Relaxed surfaces of Mg2RhHfTaO8 (C2)

Miller indices refer to the conventional cell with roughly a = 9.8 Å, b = 6.1 Å, c = 5.2 Å, beta = 98.2°. A slab's termination, or an adsorbate's site, needn't be the most stable one. Unless it was free, the lattice is the bulk crystal's, which may come from another functional.

A (100) slab with OH added as an adsorbate (1 H, 2 Hf, 4 Mg, 17 O, 2 Rh and 2 Ta atoms, net moment 1 μB), relaxed in r2SCAN with the first 14 atoms held:
28
Lattice="5.1163 0 0 0 6.1427 0 0 0 23.989" pbc="T T F"
Mg 2.126 6.139 6.854
O 1.186 1.612 7.166
O 1.248 4.513 7.18
O 3.968 0.061 7.295
O 3.91 3.027 7.318
Rh 2.134 3.057 8.296
Ta 4.747 1.53 8.368
Hf 4.735 4.611 8.404
O 0.425 0.084 9.414
O 3.068 1.626 9.5
O 0.46 3.012 9.479
O 2.97 4.484 9.541
Mg 2.139 0.002 10.471
Mg 2.462 3.074 11.018
O 1.594 1.385 11.928
O 4.204 3.139 12.034
O 1.507 4.75 11.988
O 4.074 6.081 12.038
Hf 4.975 1.533 13.083
Rh 2.414 0.001 13.207
Ta 4.946 4.548 13.155
O 3.225 1.483 14.195
O 0.626 3.124 14.177
O 3.304 4.651 14.22
O 0.628 6.085 14.177
Mg 2.409 3.065 15.108
O 2.378 2.86 16.957
H 2.997 3.078 17.654

A (100) slab (2 Hf, 4 Mg, 16 O, 2 Rh and 2 Ta atoms), relaxed in r2SCAN with the first 14 atoms held:
26
Lattice="5.1163 0 0 0 6.1427 0 0 0 23.989" pbc="T T F"
Mg 2.126 6.139 6.854
O 1.186 1.612 7.166
O 1.248 4.513 7.18
O 3.968 0.061 7.295
O 3.91 3.027 7.318
Rh 2.134 3.057 8.296
Ta 4.747 1.53 8.368
Hf 4.735 4.611 8.404
O 0.425 0.084 9.414
O 3.068 1.626 9.5
O 0.46 3.012 9.479
O 2.97 4.484 9.541
Mg 2.139 0.002 10.471
Mg 2.462 3.074 11.018
O 1.63 1.412 11.949
O 1.53 4.697 11.988
O 4.137 6.078 12.009
O 4.174 3.154 12.075
Hf 4.978 1.536 13.078
Ta 4.971 4.597 13.124
Rh 2.465 6.125 13.192
O 0.628 3.128 14.194
O 0.688 6.097 14.17
O 3.351 1.437 14.307
O 3.411 4.679 14.32
Mg 2.472 3.063 14.632

A (100) slab with OH added as an adsorbate (1 H, 2 Hf, 4 Mg, 17 O, 2 Rh and 2 Ta atoms, net moment 1 μB), relaxed in HSE06+D4 with the first 14 atoms held:
28
Lattice="5.1163 0 0 0 6.1427 0 0 0 23.989" pbc="T T F"
Mg 2.126 6.139 6.854
O 1.186 1.612 7.166
O 1.248 4.513 7.18
O 3.968 0.061 7.295
O 3.91 3.027 7.318
Rh 2.134 3.057 8.296
Ta 4.747 1.53 8.368
Hf 4.735 4.611 8.404
O 0.425 0.084 9.414
O 3.068 1.626 9.5
O 0.46 3.012 9.479
O 2.97 4.484 9.541
Mg 2.139 0.002 10.471
Mg 2.462 3.074 11.018
O 1.601 1.379 11.909
O 4.21 3.139 12.016
O 1.512 4.758 11.977
O 4.072 6.078 12.033
Hf 4.998 1.536 13.042
Ta 4.946 4.552 13.127
Rh 2.42 6.142 13.181
O 3.214 1.47 14.128
O 0.629 3.126 14.137
O 0.643 6.084 14.13
O 3.307 4.652 14.177
Mg 2.415 3.067 15.044
O 2.481 2.657 16.835
H 3.144 2.713 17.518

A (100) slab (2 Hf, 4 Mg, 16 O, 2 Rh and 2 Ta atoms), relaxed in HSE06+D4 with the first 14 atoms held:
26
Lattice="5.1163 0 0 0 6.1427 0 0 0 23.989" pbc="T T F"
Mg 2.126 6.139 6.854
O 1.186 1.612 7.166
O 1.248 4.513 7.18
O 3.968 0.061 7.295
O 3.91 3.027 7.318
Rh 2.134 3.057 8.296
Ta 4.747 1.53 8.368
Hf 4.735 4.611 8.404
O 0.425 0.084 9.414
O 3.068 1.626 9.5
O 0.46 3.012 9.479
O 2.97 4.484 9.541
Mg 2.139 0.002 10.471
Mg 2.462 3.074 11.018
O 1.635 1.409 11.934
O 1.537 4.701 11.976
O 4.136 6.077 12.005
O 4.183 3.156 12.055
Hf 4.985 1.537 13.053
Ta 4.977 4.598 13.093
Rh 2.464 6.131 13.162
O 0.695 6.095 14.127
O 0.636 3.132 14.157
O 3.346 1.44 14.255
O 3.412 4.688 14.265
Mg 2.482 3.071 14.568
